Relaxed structures: Cc Cu2SnS3(010) on F-43m GaP(110)

1 cell of Cu2SnS3(010) on 2 of GaP(110), with [100] along [1-1-2]; the film is strained by +0.7% and +0.3% in the plane and −0.4% along its normal. The learned potential PET-MAD placed the film on the substrate, for up to three pairs of terminations. DFT then relaxed up to 6 Å on each side of the interface, with the rest of the substrate held and the rest of the film rigid, and the same atoms of each slab alone.

The interface (16 Cu, 20 Ga, 20 P, 24 S and 8 Sn atoms), relaxed in r2SCAN+rVV10:
88
Lattice="3.8427 5.4344 0 -3.8427 5.4344 0 0 0 53.76" pbc="T T F"
P -0.006 1.202 6.646
P -0.006 6.637 6.646
Ga -1.927 7.773 7.246
Ga 1.916 7.773 7.246
Ga -0.001 0.001 8.695
Ga -0.001 5.435 8.695
P -1.923 4.078 8.781
P 1.919 4.078 8.781
P -0.001 1.336 10.672
P -0.001 6.77 10.672
Ga -1.92 8.138 10.71
Ga 1.922 8.138 10.71
Ga 0 0 12.608
P -1.921 4.076 12.608
P 1.921 4.076 12.608
Ga 0 5.434 12.608
P 0 1.359 14.53
Ga -1.921 2.717 14.53
Ga 1.921 2.717 14.53
P 0 6.793 14.53
Ga 0 0 16.451
P -1.921 4.076 16.451
P 1.921 4.076 16.451
Ga 0 5.434 16.451
P 0 1.359 18.372
Ga -1.921 2.717 18.372
Ga 1.921 2.717 18.372
P 0 6.793 18.372
P -1.919 4.072 20.29
P 1.924 4.084 20.284
Ga -3.833 5.435 20.296
Ga -0.005 5.434 20.293
P -0.007 1.362 22.221
Ga -1.917 2.753 22.241
P 0.016 6.795 22.216
Ga -1.916 8.123 22.171
P 1.928 4.111 24.064
Ga -3.745 5.376 24.097
Ga -0.084 5.376 24.093
P -1.914 3.964 24.223
Cu 1.925 8.024 25.984
S -0.076 1.165 26.093
S 0.099 6.588 26.087
Sn -1.903 8.039 26.083
S -1.9 3.954 27.828
Cu 0.017 5.2 27.931
Cu 0.013 10.613 27.914
S 1.928 3.948 28.061
Sn 1.822 7.937 29.734
S 0.104 1.165 29.751
S -0.101 6.493 29.815
Cu -1.864 7.954 29.855
Cu 0.068 5.247 31.716
S 1.832 3.781 31.756
S -1.807 3.879 31.814
Sn -0.089 10.658 31.85
S 0.004 6.666 33.515
Cu -1.92 7.907 33.629
Cu 1.922 7.907 33.652
S 0.004 1.234 33.766
Sn -0.091 5.22 35.432
S -2.014 3.78 35.525
S 2.037 3.881 35.466
Cu 0.065 10.682 35.564
Cu 1.99 7.964 37.426
S -0.089 1.064 37.465
S 0.115 6.597 37.523
Sn -2.01 7.941 37.56
S -1.918 3.949 39.225
Cu 0.001 10.624 39.338
Cu 0 5.19 39.362
S 1.926 3.951 39.476
Sn 1.83 7.938 41.141
S 0.116 1.164 41.176
S -0.093 6.498 41.234
Cu -1.856 7.965 41.273
S 1.837 3.794 43.158
S -1.82 3.883 43.224
Cu 0.062 5.259 43.189
Sn -0.088 10.682 43.271
S -0.005 6.745 44.947
S 0.028 1.271 45.175
Cu 1.936 7.979 45.15
Cu -1.932 8.076 45.159
Sn 0.085 4.823 46.377
Cu 0.073 10.266 46.409
S -1.933 3.789 47.077
S 2.088 3.805 47.136

The strained slab of Cc Cu2SnS3(010) alone (16 Cu, 24 S and 8 Sn atoms), relaxed in r2SCAN+rVV10:
48
Lattice="3.8427 5.4344 0 -3.8427 5.4344 0 0 0 34.56" pbc="T T F"
S 0.18 6.526 6.637
S -0.032 1.073 6.709
Sn -1.837 7.516 7.41
Cu 1.987 7.57 7.354
S -1.883 3.998 8.608
Cu -0.006 5.352 8.595
Cu 0.02 10.683 8.621
S 1.921 4.025 8.814
Sn 1.843 7.964 10.509
S 0.112 1.176 10.552
S -0.08 6.514 10.607
Cu -1.846 8.001 10.585
S 1.843 3.789 12.541
Cu 0.079 5.254 12.501
S -1.796 3.887 12.599
Sn -0.078 10.665 12.635
S 0.015 6.674 14.3
Cu -1.909 7.915 14.414
Cu 1.933 7.914 14.437
S 0.015 1.241 14.551
Sn -0.08 5.228 16.217
S -2.003 3.788 16.31
S 2.048 3.889 16.251
Cu 0.076 10.69 16.349
Cu 2 7.971 18.211
S -0.079 1.071 18.25
S 0.125 6.604 18.308
Sn -1.999 7.948 18.345
S -1.907 3.957 20.01
Cu 0.011 5.197 20.147
Cu 0.012 10.632 20.123
S 1.937 3.958 20.261
Sn 1.841 7.945 21.926
S 0.126 1.171 21.961
S -0.082 6.505 22.019
Cu -1.845 7.972 22.058
S 1.848 3.801 23.943
S -1.809 3.89 24.009
Cu 0.072 5.266 23.974
Sn -0.077 10.689 24.056
S 0.006 6.752 25.732
Cu 1.947 7.986 25.935
Cu -1.921 8.083 25.944
S 0.039 1.279 25.96
Sn 0.096 4.83 27.162
Cu 0.084 10.274 27.194
S -1.922 3.796 27.861
S 2.099 3.813 27.921

The interface (16 Cu, 20 Ga, 20 P, 24 S and 8 Sn atoms), relaxed in r2SCAN+rVV10:
88
Lattice="3.8427 5.4344 0 -3.8427 5.4344 0 0 0 56" pbc="T T F"
P -0.006 1.202 6.656
P -0.006 6.637 6.656
Ga -1.927 7.773 7.256
Ga 1.916 7.773 7.256
Ga -0.001 0.001 8.705
Ga -0.001 5.435 8.705
P -1.923 4.078 8.791
P 1.919 4.078 8.791
P -0.001 1.336 10.682
P -0.001 6.77 10.682
Ga -1.92 8.138 10.72
Ga 1.922 8.138 10.72
Ga 0 0 12.618
P -1.921 4.076 12.618
P 1.921 4.076 12.618
Ga 0 5.434 12.618
P 0 1.359 14.54
Ga -1.921 2.717 14.54
Ga 1.921 2.717 14.54
P 0 6.793 14.54
Ga 0 0 16.461
P -1.921 4.076 16.461
P 1.921 4.076 16.461
Ga 0 5.434 16.461
P 0 1.359 18.382
Ga -1.921 2.717 18.382
Ga 1.921 2.717 18.382
P 0 6.793 18.382
P -1.921 4.071 20.301
P 1.919 4.059 20.324
Ga 0.003 5.429 20.302
Ga -0.004 10.859 20.285
P -0.001 1.388 22.21
P -0.008 6.785 22.225
Ga 1.898 8.146 22.229
Ga 1.937 2.742 22.303
Ga -0.066 10.535 23.748
Ga 0.06 5.297 24.037
P -1.917 4.015 24.185
P 1.915 3.92 24.347
S -0.071 6.677 25.987
Cu 1.433 8.284 25.99
Sn 0.042 5.144 27.842
S 2.106 3.744 27.899
S -1.869 3.64 27.999
Cu 0.152 10.213 28.526
Cu 1.993 7.85 29.917
S -0.042 1.009 29.954
S 0.155 6.473 29.973
Sn -1.932 7.87 29.993
S -1.841 3.854 31.698
Cu 0.076 5.085 31.823
Cu 0.077 10.52 31.799
S 2.002 3.846 31.937
S 0.191 1.059 33.637
Sn 1.906 7.833 33.603
S -0.017 6.393 33.695
Cu -1.781 7.86 33.734
S 1.908 3.676 35.636
Cu 0.144 5.142 35.596
S -1.731 3.775 35.694
Sn -0.013 10.553 35.73
S 0.08 6.562 37.395
Cu -1.844 7.803 37.509
Cu 1.998 7.802 37.532
S 0.08 1.129 37.646
S 2.113 3.777 39.346
Sn -0.015 5.116 39.312
S -1.938 3.676 39.405
Cu 0.141 10.577 39.444
S -0.014 0.959 41.345
Cu 2.065 7.859 41.306
S 0.19 6.492 41.403
Sn -1.934 7.836 41.44
S -1.842 3.845 43.105
Cu 0.076 5.085 43.242
Cu 0.077 10.52 43.218
S 2.002 3.846 43.356
Sn 1.934 7.84 45.034
S 0.172 1.002 45.093
S -0.056 6.479 45.053
Cu -1.878 7.861 45.142
Cu 0.054 4.834 46.493
S 1.956 3.793 46.988
S -1.713 3.656 47.148
Sn 0.137 10.573 47.294
Cu 1.386 2.308 48.382
S 0.318 0.785 49.36

The strained slab of Cc Cu2SnS3(010) alone (16 Cu, 24 S and 8 Sn atoms), relaxed in r2SCAN+rVV10:
48
Lattice="3.8427 5.4344 0 -3.8427 5.4344 0 0 0 38.4" pbc="T T F"
S 0.301 6.259 7.35
Cu 1.367 7.763 8.36
Sn 0.137 5.185 9.422
S 2.132 3.69 9.578
S -1.881 3.826 9.732
Cu 0.067 10.292 10.247
S 0.163 6.449 11.627
Cu 1.933 7.902 11.58
S -0.086 1.071 11.67
Sn -1.922 7.85 11.68
S -1.85 3.875 13.383
Cu 0.075 5.09 13.495
Cu 0.075 10.525 13.472
S 2 3.851 13.609
S 0.19 1.064 15.309
Sn 1.905 7.838 15.275
S -0.018 6.398 15.367
Cu -1.782 7.865 15.406
S 1.906 3.681 17.308
Cu 0.143 5.147 17.268
S -1.733 3.78 17.366
Sn -0.015 10.558 17.402
S 0.078 6.567 19.067
Cu -1.846 7.808 19.181
Cu 1.996 7.807 19.204
S 0.079 1.134 19.318
S 2.111 3.782 21.018
Sn -0.017 5.12 20.984
S -1.94 3.681 21.077
Cu 0.139 10.582 21.116
S -0.015 0.964 23.017
Cu 2.064 7.864 22.978
S 0.189 6.497 23.076
Sn -1.936 7.841 23.112
S -1.843 3.849 24.777
Cu 0.075 5.09 24.914
Cu 0.075 10.525 24.89
S 2 3.851 25.028
S -0.058 6.484 26.725
Sn 1.933 7.845 26.706
S 0.17 1.007 26.765
Cu -1.88 7.866 26.814
Cu 0.052 4.839 28.165
S 1.955 3.798 28.66
S -1.714 3.661 28.82
Sn 0.136 10.578 28.966
Cu 1.385 2.313 30.054
S 0.316 0.79 31.032
